Relaxed structures from a DFT study of Co on Ga's site in GaAl7N8 (Cm)

They can include metastable forms and reference structures, such as a clean host or a free molecule. Learned potentials proposed many of the starting structures, and made any amorphous part.

A periodic cell (Al28CoGa3N32, charge +1, net moment 3 μB), relaxed in DD-RSH-CAM:
64
Lattice="-5.0094 -6.2314 -5.3961 5.0094 -6.2314 5.3961 -5.0098 -6.2314 5.3975" pbc="T T T"
Al -5.01 -7.789 -2.668
N -4.382 -9.346 -1.838
Al -2.487 -9.342 -1.804
N -4.417 -6.228 -1.801
Al -2.511 -6.228 -1.803
Al -2.487 -3.117 -1.809
N -6.925 -12.463 0.003
Al -5.001 -12.461 0
N -1.98 -12.461 0.004
N -6.964 -9.352 -0.001
Ga -5.007 -9.343 -0.006
N -1.903 -9.334 0.001
Al -5.003 -6.228 0.003
N -1.951 -6.227 -0.006
N -1.9 -3.123 -0.001
Al -7.51 -10.898 0.908
N -4.379 -10.939 0.913
N 0.591 -10.881 0.911
Al -2.491 -10.841 0.938
N -4.394 -7.757 0.918
Al -2.5 -7.776 0.901
N 0.617 -7.819 0.918
Al -2.5 -4.68 0.903
N 0.619 -4.642 0.917
N 0.583 -1.58 0.926
N -6.906 -14.013 2.698
Al -4.998 -14.011 2.702
N -1.896 -14.028 2.713
N -6.907 -10.909 2.694
Al -5.001 -10.91 2.699
N -1.896 -10.892 2.71
Al 0.003 -10.902 2.705
Al -5.006 -7.798 2.685
N -1.898 -7.787 2.701
Al 0.01 -7.795 2.693
N -1.894 -4.672 2.702
Al 0.012 -4.663 2.694
Al 2.504 -6.228 3.52
N -4.417 -15.573 3.594
Al -2.513 -15.585 3.598
N -4.385 -12.459 3.557
Al -2.49 -12.458 3.599
N -4.417 -9.345 3.594
Al -2.512 -9.337 3.597
N 0.627 -9.344 3.554
N -4.407 -6.219 3.559
Al -2.472 -6.228 3.584
N 0.61 -6.229 3.6
Al -5.007 -15.572 5.394
Ga -5.01 -12.464 5.393
N -1.903 -12.46 5.399
Al -5.008 -9.367 5.39
N -1.956 -9.337 5.396
Ga 0.005 -9.348 5.386
Co -4.886 -6.277 5.374
Al -2.5 -14.021 6.292
Al -2.498 -10.902 6.294
N 0.616 -10.93 6.311
Al 2.517 -7.852 6.338
Al -2.481 -7.793 6.31
N 0.634 -7.75 6.308
N -1.893 -14.017 8.091
N -1.893 -10.9 8.091
Al 0.004 -10.885 8.082

A periodic cell (Al28CoGa3N32, charge +2), relaxed in DD-RSH-CAM:
64
Lattice="-5.0094 -6.2314 -5.3961 5.0094 -6.2314 5.3961 -5.0098 -6.2314 5.3975" pbc="T T T"
Al -5.041 -7.769 -2.663
N -4.401 -9.334 -1.862
Al -2.507 -9.344 -1.817
N -4.426 -6.241 -1.786
Al -2.516 -6.24 -1.804
Al -2.508 -3.139 -1.816
N -6.976 -9.372 0.001
Ga -5.008 -9.351 -0.005
N -1.915 -9.343 -0.009
N -1.959 -6.242 -0.007
Ga -0.011 -6.241 -0.005
N -1.915 -3.139 -0.009
N 0.557 -11.02 0.834
N 0.556 -1.461 0.834
N -4.36 -10.95 0.899
Al -7.463 -10.941 0.887
Al -2.478 -10.868 0.923
N 0.604 -7.857 0.917
N -4.406 -7.759 0.949
Al -2.509 -7.786 0.91
Al -2.51 -4.697 0.909
N 0.603 -4.626 0.918
N -6.923 -14.021 2.68
Al -5.005 -14.014 2.681
N -1.907 -14.035 2.705
N -6.923 -10.923 2.679
Al -5.005 -10.932 2.681
N -1.907 -10.911 2.705
Al -0.031 -10.944 2.734
Al -5.041 -7.844 2.705
N -1.916 -7.791 2.712
Al -0.001 -7.807 2.696
N -1.916 -4.691 2.71
Al -0.001 -4.675 2.697
N 0.608 -9.379 3.534
Al 2.516 -6.242 3.539
N -4.425 -15.575 3.585
Al -2.519 -15.593 3.595
N -4.4 -12.473 3.556
Al -2.51 -12.473 3.602
N -4.426 -9.37 3.585
Al -2.52 -9.353 3.594
Al -2.444 -6.24 3.62
N 0.622 -6.242 3.592
N -4.445 -6.241 3.723
Al -5.041 -15.563 5.35
N -1.92 -12.472 5.401
Al -0.013 -12.472 5.419
Al -5.041 -9.382 5.351
Ga 0.002 -9.363 5.391
N -1.966 -9.341 5.396
Co -5.01 -6.24 5.396
N -1.865 -6.242 5.395
Al 0.034 -6.24 5.386
N 3.23 -6.241 5.392
Al -2.51 -14.035 6.294
N 0.603 -10.955 6.346
Al -2.51 -10.909 6.294
Al -2.454 -7.774 6.284
N 0.648 -7.763 6.295
Al 2.53 -7.845 6.319
N -1.908 -14.037 8.095
N -1.908 -10.91 8.095
Al -0.032 -10.87 8.102
